Relaxed crystal structures

NaPrSe2 (R-3m), relaxed in r2SCAN+rVV10:
{"group": "R-3m", "cell": {"a": 4.283, "c": 20.651}, "sites": [["Na", "3a", 0, 0, 0], ["Pr", "3b", 0, 0, 0.5], ["Se", "6c", 0, 0, 0.2474]]}

InGaSe2 (R3m), relaxed in r2SCAN+rVV10:
{"group": "R3m", "cell": {"a": 3.878, "c": 24.805}, "sites": [["Ga", "3a", 0, 0, 0], ["In", "3a", 0, 0, 0.1053], ["Se", "3a", 0, 0, 0.8263], ["Se", "3a", 0, 0, 0.622]]}

NaAsSe2 (Cc), relaxed in r2SCAN+rVV10:
{"group": "Cc", "cell": {"a": 12.902, "b": 5.907, "c": 5.846, "beta": 112.36}, "sites": [["Na", "4a", 0.2336, 0.7335, 0.1776], ["As", "4a", 0.0249, 0.2115, 0.0226], ["Se", "4a", 0.9834, 0.1915, 0.4036], ["Se", "4a", 0.2192, 0.2335, 0.1652]]}

InGaSe2 (Pm), relaxed in r2SCAN+rVV10:
{"group": "Pm", "cell": {"a": 6.732, "b": 3.866, "c": 8.555, "beta": 105.1}, "sites": [["In", "1a", 0.219, 0, 0.658], ["In", "1b", 0.6229, 0.5, 0.3715], ["Ga", "1b", 0.7231, 0.5, 0.6881], ["Ga", "1a", 0.1091, 0, 0.3414], ["Se", "1b", 0.4457, 0.5, 0.8234], ["Se", "1a", 0.9296, 0, 0.8187], ["Se", "1b", 0.2274, 0.5, 0.2095], ["Se", "1a", 0.742, 0, 0.2072]]}

LiAsSe2 (P21/c), relaxed in r2SCAN+rVV10:
{"group": "P2_1/c", "cell": {"a": 11.602, "b": 5.545, "c": 5.569, "beta": 85.45}, "sites": [["Li", "4e", 0.3753, 0.9855, 0.7141], ["As", "4e", 0.1756, 0.4684, 0.7776], ["Se", "4e", 0.1356, 0.4658, 0.2185], ["Se", "4e", 0.3778, 0.4927, 0.7087]]}
